Relaxed structures from a DFT study of Mo(NH2)(CO) adsorbed on Mo/N-terminated β-Mo2N(001)

They can include metastable forms and reference structures, such as a clean host or a free molecule. Learned potentials proposed many of the starting structures, and made any amorphous part.

A slab (CH2Mo73N37O), relaxed in rev-vdW-DF2 with the first 72 atoms held:
114
Lattice="12.0037 0 0 -3.0009 9.0027 0 0 0 27.5" pbc="T T F"
Mo 1.511 1.5 6
Mo 7.512 1.5 6
Mo -1.49 4.501 6
Mo 4.511 4.501 6
Mo 1.51 7.502 6
Mo 7.512 7.502 6
N 0.01 0 6.094
N 6.012 0 6.094
N 3.011 3.001 6.094
N 9.013 3.001 6.094
N 0.01 6.002 6.094
N 6.012 6.002 6.094
Mo 4.511 1.5 6.189
Mo 10.513 1.5 6.189
Mo 1.511 4.501 6.189
Mo 7.512 4.501 6.189
Mo -1.49 7.502 6.189
Mo 4.511 7.502 6.189
Mo 3.011 0 7.997
Mo 9.013 0 7.997
Mo 0.01 3.001 7.997
Mo 6.012 3.001 7.997
Mo 3.011 6.002 7.997
Mo 9.013 6.002 7.997
N 1.511 1.5 8.091
N 7.512 1.5 8.091
N -1.49 4.501 8.091
N 4.511 4.501 8.091
N 1.51 7.502 8.091
N 7.512 7.502 8.091
Mo 0.01 0 8.185
Mo 6.012 0 8.185
Mo 3.011 3.001 8.185
Mo 9.013 3.001 8.185
Mo 0.01 6.002 8.185
Mo 6.012 6.002 8.185
Mo 4.511 1.5 9.993
Mo 10.513 1.5 9.993
Mo 1.511 4.501 9.993
Mo 7.512 4.501 9.993
Mo -1.49 7.502 9.993
Mo 4.511 7.502 9.993
N 3.011 0 10.088
N 9.013 0 10.088
N 0.01 3.001 10.088
N 6.012 3.001 10.088
N 3.011 6.002 10.088
N 9.013 6.002 10.088
Mo 1.511 1.5 10.182
Mo 7.512 1.5 10.182
Mo -1.49 4.501 10.182
Mo 4.511 4.501 10.182
Mo 1.51 7.502 10.182
Mo 7.512 7.502 10.182
Mo 0.01 0 11.99
Mo 6.012 0 11.99
Mo 3.011 3.001 11.99
Mo 9.013 3.001 11.99
Mo 0.01 6.002 11.99
Mo 6.012 6.002 11.99
N 4.511 1.5 12.084
N 10.513 1.5 12.084
N 1.511 4.501 12.084
N 7.512 4.501 12.084
N -1.49 7.502 12.084
N 4.511 7.502 12.084
Mo 3.011 0 12.178
Mo 9.013 0 12.178
Mo 0.01 3.001 12.178
Mo 6.012 3.001 12.178
Mo 3.011 6.002 12.178
Mo 9.013 6.002 12.178
Mo -1.454 4.479 13.963
N 0.03 5.993 14.041
N 5.998 6.006 14.048
N 6.012 0.002 14.071
N 11.995 0.009 14.062
N 3.021 2.973 14.056
N 8.999 3.019 14.062
Mo 7.464 7.561 14.104
Mo 1.512 1.467 14.173
Mo 7.522 1.528 14.2
Mo 1.514 4.483 14.244
Mo 4.523 4.483 14.157
Mo -1.469 7.52 14.219
Mo 1.494 7.479 14.188
Mo 4.54 1.521 14.272
Mo 10.492 1.523 14.267
Mo 7.452 4.458 14.251
Mo 4.51 7.519 14.264
Mo 0.026 2.981 15.937
Mo 8.997 0.025 15.998
Mo 2.98 3.043 16.046
Mo 5.984 2.996 15.993
N -1.436 4.425 16.009
Mo 3.005 5.989 15.986
Mo 5.97 6.019 16.039
Mo 9.059 6.041 15.982
Mo 6.031 0.002 16.06
Mo 8.96 3.053 16.112
Mo -0.04 6.1 16.117
Mo -2.943 8.894 16.098
Mo -0.022 8.97 16.081
N 7.43 7.524 16.24
N 1.511 1.509 16.319
N 4.509 4.495 16.346
N 1.57 7.495 16.34
N 7.477 1.517 16.387
Mo -1.626 7.115 17.906
C 9.381 5.406 18.099
O 9.021 4.22 18.199
N -0.239 8.71 18.232
H 2.396 0.551 18.689
H 0.654 8.469 18.676

A slab (CH2Mo73N37O), relaxed in rev-vdW-DF2 with the first 72 atoms held:
114
Lattice="12.0037 0 0 -3.0009 9.0027 0 0 0 27.5" pbc="T T F"
Mo 1.511 1.5 6
Mo 7.512 1.5 6
Mo -1.49 4.501 6
Mo 4.511 4.501 6
Mo 1.51 7.502 6
Mo 7.512 7.502 6
N 0.01 0 6.094
N 6.012 0 6.094
N 3.011 3.001 6.094
N 9.013 3.001 6.094
N 0.01 6.002 6.094
N 6.012 6.002 6.094
Mo 4.511 1.5 6.189
Mo 10.513 1.5 6.189
Mo 1.511 4.501 6.189
Mo 7.512 4.501 6.189
Mo -1.49 7.502 6.189
Mo 4.511 7.502 6.189
Mo 3.011 0 7.997
Mo 9.013 0 7.997
Mo 0.01 3.001 7.997
Mo 6.012 3.001 7.997
Mo 3.011 6.002 7.997
Mo 9.013 6.002 7.997
N 1.511 1.5 8.091
N 7.512 1.5 8.091
N -1.49 4.501 8.091
N 4.511 4.501 8.091
N 1.51 7.502 8.091
N 7.512 7.502 8.091
Mo 0.01 0 8.185
Mo 6.012 0 8.185
Mo 3.011 3.001 8.185
Mo 9.013 3.001 8.185
Mo 0.01 6.002 8.185
Mo 6.012 6.002 8.185
Mo 4.511 1.5 9.993
Mo 10.513 1.5 9.993
Mo 1.511 4.501 9.993
Mo 7.512 4.501 9.993
Mo -1.49 7.502 9.993
Mo 4.511 7.502 9.993
N 3.011 0 10.088
N 9.013 0 10.088
N 0.01 3.001 10.088
N 6.012 3.001 10.088
N 3.011 6.002 10.088
N 9.013 6.002 10.088
Mo 1.511 1.5 10.182
Mo 7.512 1.5 10.182
Mo -1.49 4.501 10.182
Mo 4.511 4.501 10.182
Mo 1.51 7.502 10.182
Mo 7.512 7.502 10.182
Mo 0.01 0 11.99
Mo 6.012 0 11.99
Mo 3.011 3.001 11.99
Mo 9.013 3.001 11.99
Mo 0.01 6.002 11.99
Mo 6.012 6.002 11.99
N 4.511 1.5 12.084
N 10.513 1.5 12.084
N 1.511 4.501 12.084
N 7.512 4.501 12.084
N -1.49 7.502 12.084
N 4.511 7.502 12.084
Mo 3.011 0 12.178
Mo 9.013 0 12.178
Mo 0.01 3.001 12.178
Mo 6.012 3.001 12.178
Mo 3.011 6.002 12.178
Mo 9.013 6.002 12.178
N 6.014 0.011 14.045
N 2.999 3.005 14.036
N 9.013 2.99 14.034
N 6.026 5.994 14.043
Mo 7.493 1.528 14.134
Mo 4.45 4.567 14.065
N 0.004 6.004 14.067
N -2.982 8.996 14.067
Mo 1.527 1.471 14.173
Mo 4.469 1.473 14.239
Mo 10.493 4.467 14.174
Mo 1.509 7.537 14.167
Mo 4.497 7.473 14.233
Mo 7.562 7.455 14.152
Mo 10.523 1.522 14.275
Mo 1.508 4.526 14.261
Mo 7.558 4.506 14.265
Mo -1.482 7.5 14.274
Mo 0.005 2.997 15.988
Mo 2.958 3.042 16.023
Mo 3.037 6.044 15.989
Mo 6.015 6.006 16.031
Mo 9.047 5.991 15.991
Mo 6.108 8.887 15.953
Mo 11.991 0.017 16.058
Mo 3.089 0.078 16.076
Mo 5.883 3.055 16.052
Mo 0.01 5.988 16.059
Mo 2.967 8.99 16.104
N 7.71 1.264 16.242
Mo 9.026 3.041 16.154
N 1.495 1.513 16.322
N 4.461 4.557 16.276
N 1.489 7.442 16.325
N -1.456 4.5 16.356
N 7.594 7.416 16.369
C 4.899 1.027 17.829
Mo 6.717 1.918 17.891
O 3.73 0.701 18.125
N 8.598 2.92 18.333
H 8.558 3.846 18.769
H 9.295 2.374 18.851

A slab (CH2Mo73N37O), relaxed in rev-vdW-DF2 with the first 72 atoms held:
114
Lattice="12.0037 0 0 -3.0009 9.0027 0 0 0 27.5" pbc="T T F"
Mo 1.511 1.5 6
Mo 7.512 1.5 6
Mo -1.49 4.501 6
Mo 4.511 4.501 6
Mo 1.51 7.502 6
Mo 7.512 7.502 6
N 0.01 0 6.094
N 6.012 0 6.094
N 3.011 3.001 6.094
N 9.013 3.001 6.094
N 0.01 6.002 6.094
N 6.012 6.002 6.094
Mo 4.511 1.5 6.189
Mo 10.513 1.5 6.189
Mo 1.511 4.501 6.189
Mo 7.512 4.501 6.189
Mo -1.49 7.502 6.189
Mo 4.511 7.502 6.189
Mo 3.011 0 7.997
Mo 9.013 0 7.997
Mo 0.01 3.001 7.997
Mo 6.012 3.001 7.997
Mo 3.011 6.002 7.997
Mo 9.013 6.002 7.997
N 1.511 1.5 8.091
N 7.512 1.5 8.091
N -1.49 4.501 8.091
N 4.511 4.501 8.091
N 1.51 7.502 8.091
N 7.512 7.502 8.091
Mo 0.01 0 8.185
Mo 6.012 0 8.185
Mo 3.011 3.001 8.185
Mo 9.013 3.001 8.185
Mo 0.01 6.002 8.185
Mo 6.012 6.002 8.185
Mo 4.511 1.5 9.993
Mo 10.513 1.5 9.993
Mo 1.511 4.501 9.993
Mo 7.512 4.501 9.993
Mo -1.49 7.502 9.993
Mo 4.511 7.502 9.993
N 3.011 0 10.088
N 9.013 0 10.088
N 0.01 3.001 10.088
N 6.012 3.001 10.088
N 3.011 6.002 10.088
N 9.013 6.002 10.088
Mo 1.511 1.5 10.182
Mo 7.512 1.5 10.182
Mo -1.49 4.501 10.182
Mo 4.511 4.501 10.182
Mo 1.51 7.502 10.182
Mo 7.512 7.502 10.182
Mo 0.01 0 11.99
Mo 6.012 0 11.99
Mo 3.011 3.001 11.99
Mo 9.013 3.001 11.99
Mo 0.01 6.002 11.99
Mo 6.012 6.002 11.99
N 4.511 1.5 12.084
N 10.513 1.5 12.084
N 1.511 4.501 12.084
N 7.512 4.501 12.084
N -1.49 7.502 12.084
N 4.511 7.502 12.084
Mo 3.011 0 12.178
Mo 9.013 0 12.178
Mo 0.01 3.001 12.178
Mo 6.012 3.001 12.178
Mo 3.011 6.002 12.178
Mo 9.013 6.002 12.178
N 6.003 0 14.047
N -0.001 5.994 14.047
N 6.018 5.997 14.035
N 0.009 0.004 14.055
N 3.019 2.998 14.058
N 9.001 3.002 14.051
Mo -1.48 4.5 14.136
Mo 1.496 7.496 14.089
Mo 7.518 7.471 14.126
Mo 1.507 1.502 14.16
Mo 7.506 1.505 14.208
Mo 10.56 1.561 14.227
Mo 4.541 4.503 14.169
Mo 4.531 1.493 14.281
Mo 1.515 4.503 14.255
Mo 7.501 4.525 14.283
Mo -1.51 7.504 14.254
Mo 4.489 7.49 14.251
Mo 2.974 5.946 15.948
Mo -0.013 0.063 16.046
Mo 0.032 3.016 15.967
Mo 3.005 2.979 16.045
Mo -0.021 6.013 16.042
Mo 9.025 6.021 15.972
Mo -0.018 9.002 15.959
Mo 5.981 8.985 16.03
Mo 5.995 2.97 16.082
Mo 9.154 3.12 16.051
Mo 5.939 6.116 16.118
Mo 2.911 8.811 16.152
N 1.511 1.514 16.343
N 7.76 1.703 16.307
N 4.492 4.513 16.301
N 1.435 7.446 16.286
N 7.57 7.501 16.269
N -1.419 4.559 16.36
Mo 7.144 0.749 17.932
C 5.043 7.945 17.855
O 5.394 6.779 18.149
N 6.074 2.614 18.27
H 5.131 2.593 18.67
H 6.59 3.353 18.761

A slab (CH2Mo73N37O), relaxed in rev-vdW-DF2 with the first 72 atoms held:
114
Lattice="12.0037 0 0 -3.0009 9.0027 0 0 0 27.5" pbc="T T F"
Mo 1.511 1.5 6
Mo 7.512 1.5 6
Mo -1.49 4.501 6
Mo 4.511 4.501 6
Mo 1.51 7.502 6
Mo 7.512 7.502 6
N 0.01 0 6.094
N 6.012 0 6.094
N 3.011 3.001 6.094
N 9.013 3.001 6.094
N 0.01 6.002 6.094
N 6.012 6.002 6.094
Mo 4.511 1.5 6.189
Mo 10.513 1.5 6.189
Mo 1.511 4.501 6.189
Mo 7.512 4.501 6.189
Mo -1.49 7.502 6.189
Mo 4.511 7.502 6.189
Mo 3.011 0 7.997
Mo 9.013 0 7.997
Mo 0.01 3.001 7.997
Mo 6.012 3.001 7.997
Mo 3.011 6.002 7.997
Mo 9.013 6.002 7.997
N 1.511 1.5 8.091
N 7.512 1.5 8.091
N -1.49 4.501 8.091
N 4.511 4.501 8.091
N 1.51 7.502 8.091
N 7.512 7.502 8.091
Mo 0.01 0 8.185
Mo 6.012 0 8.185
Mo 3.011 3.001 8.185
Mo 9.013 3.001 8.185
Mo 0.01 6.002 8.185
Mo 6.012 6.002 8.185
Mo 4.511 1.5 9.993
Mo 10.513 1.5 9.993
Mo 1.511 4.501 9.993
Mo 7.512 4.501 9.993
Mo -1.49 7.502 9.993
Mo 4.511 7.502 9.993
N 3.011 0 10.088
N 9.013 0 10.088
N 0.01 3.001 10.088
N 6.012 3.001 10.088
N 3.011 6.002 10.088
N 9.013 6.002 10.088
Mo 1.511 1.5 10.182
Mo 7.512 1.5 10.182
Mo -1.49 4.501 10.182
Mo 4.511 4.501 10.182
Mo 1.51 7.502 10.182
Mo 7.512 7.502 10.182
Mo 0.01 0 11.99
Mo 6.012 0 11.99
Mo 3.011 3.001 11.99
Mo 9.013 3.001 11.99
Mo 0.01 6.002 11.99
Mo 6.012 6.002 11.99
N 4.511 1.5 12.084
N 10.513 1.5 12.084
N 1.511 4.501 12.084
N 7.512 4.501 12.084
N -1.49 7.502 12.084
N 4.511 7.502 12.084
Mo 3.011 0 12.178
Mo 9.013 0 12.178
Mo 0.01 3.001 12.178
Mo 6.012 3.001 12.178
Mo 3.011 6.002 12.178
Mo 9.013 6.002 12.178
N 6.007 0.013 14.031
N 5.997 6.006 14.042
N -2.984 8.991 14.044
Mo 1.498 1.507 14.148
Mo 7.527 1.469 14.139
N 2.998 3.007 14.059
N 8.999 2.999 14.063
Mo 4.461 4.548 14.145
N 0.009 5.999 14.068
Mo 7.592 7.438 14.084
Mo 10.546 1.546 14.221
Mo -1.487 4.466 14.181
Mo 7.537 4.542 14.247
Mo 1.533 7.527 14.166
Mo 4.49 1.475 14.269
Mo 1.517 4.522 14.262
Mo -1.498 7.494 14.273
Mo 4.452 7.492 14.252
Mo 5.903 3.125 15.948
Mo -0.048 2.914 16.04
Mo 3.052 3.017 16.05
Mo 8.985 5.949 16.003
Mo 2.977 6.012 15.984
Mo 5.997 6.004 16.029
Mo 6.113 8.909 16.036
Mo 0.021 9.001 15.98
Mo -0.015 0.108 16.073
Mo 9.089 3.005 16.115
Mo -0.001 6.009 16.057
Mo 2.974 8.96 16.148
N 7.298 1.752 16.238
N 1.589 1.51 16.27
N 7.578 7.436 16.267
N 1.473 7.488 16.349
N -1.45 4.55 16.363
N 4.44 4.605 16.38
C 10.071 1.555 17.604
O 11.358 1.56 17.767
Mo 8.181 0.992 17.873
N 6.321 0.027 18.356
H 3.33 8.091 18.765
H 5.62 0.573 18.867

A slab (CH2Mo73N37O), relaxed in rev-vdW-DF2 with the first 72 atoms held:
114
Lattice="12.0037 0 0 -3.0009 9.0027 0 0 0 27.5" pbc="T T F"
Mo 1.511 1.5 6
Mo 7.512 1.5 6
Mo -1.49 4.501 6
Mo 4.511 4.501 6
Mo 1.51 7.502 6
Mo 7.512 7.502 6
N 0.01 0 6.094
N 6.012 0 6.094
N 3.011 3.001 6.094
N 9.013 3.001 6.094
N 0.01 6.002 6.094
N 6.012 6.002 6.094
Mo 4.511 1.5 6.189
Mo 10.513 1.5 6.189
Mo 1.511 4.501 6.189
Mo 7.512 4.501 6.189
Mo -1.49 7.502 6.189
Mo 4.511 7.502 6.189
Mo 3.011 0 7.997
Mo 9.013 0 7.997
Mo 0.01 3.001 7.997
Mo 6.012 3.001 7.997
Mo 3.011 6.002 7.997
Mo 9.013 6.002 7.997
N 1.511 1.5 8.091
N 7.512 1.5 8.091
N -1.49 4.501 8.091
N 4.511 4.501 8.091
N 1.51 7.502 8.091
N 7.512 7.502 8.091
Mo 0.01 0 8.185
Mo 6.012 0 8.185
Mo 3.011 3.001 8.185
Mo 9.013 3.001 8.185
Mo 0.01 6.002 8.185
Mo 6.012 6.002 8.185
Mo 4.511 1.5 9.993
Mo 10.513 1.5 9.993
Mo 1.511 4.501 9.993
Mo 7.512 4.501 9.993
Mo -1.49 7.502 9.993
Mo 4.511 7.502 9.993
N 3.011 0 10.088
N 9.013 0 10.088
N 0.01 3.001 10.088
N 6.012 3.001 10.088
N 3.011 6.002 10.088
N 9.013 6.002 10.088
Mo 1.511 1.5 10.182
Mo 7.512 1.5 10.182
Mo -1.49 4.501 10.182
Mo 4.511 4.501 10.182
Mo 1.51 7.502 10.182
Mo 7.512 7.502 10.182
Mo 0.01 0 11.99
Mo 6.012 0 11.99
Mo 3.011 3.001 11.99
Mo 9.013 3.001 11.99
Mo 0.01 6.002 11.99
Mo 6.012 6.002 11.99
N 4.511 1.5 12.084
N 10.513 1.5 12.084
N 1.511 4.501 12.084
N 7.512 4.501 12.084
N -1.49 7.502 12.084
N 4.511 7.502 12.084
Mo 3.011 0 12.178
Mo 9.013 0 12.178
Mo 0.01 3.001 12.178
Mo 6.012 3.001 12.178
Mo 3.011 6.002 12.178
Mo 9.013 6.002 12.178
N 0.023 5.998 14.048
N 5.991 6.011 14.041
Mo 7.476 7.524 13.963
N 6.001 0.028 14.056
N 3.01 2.999 14.071
N 9.031 2.992 14.062
Mo -1.442 4.443 14.105
N -2.978 8.985 14.061
Mo 1.5 1.473 14.2
Mo 7.51 1.534 14.173
Mo 4.527 4.525 14.187
Mo 7.49 4.485 14.22
Mo 1.499 7.521 14.157
Mo 4.508 7.521 14.244
Mo 4.482 1.48 14.272
Mo 10.534 1.478 14.266
Mo 1.511 4.485 14.264
Mo -1.43 7.546 14.251
Mo 8.996 0.02 15.937
Mo 3.038 0.005 15.993
Mo 0.025 2.976 15.998
Mo 0.051 5.985 16.039
Mo 3.016 6.014 15.986
Mo 8.966 5.963 15.982
N 7.457 7.579 16.008
Mo 3.041 8.962 16.045
Mo 2.992 3 16.06
Mo 6.044 3.033 16.081
Mo 8.965 3.11 16.098
Mo 6.062 5.904 16.118
Mo -2.939 8.951 16.112
N -1.409 4.48 16.241
N 7.512 1.492 16.318
N 4.452 4.508 16.34
N 1.513 7.508 16.346
N 1.546 1.484 16.388
Mo 7.645 4.887 17.905
C 8.639 6.598 18.098
N 6.261 3.29 18.232
O 8.999 7.785 18.197
H 6.629 2.445 18.685
H 5.368 3.527 18.677
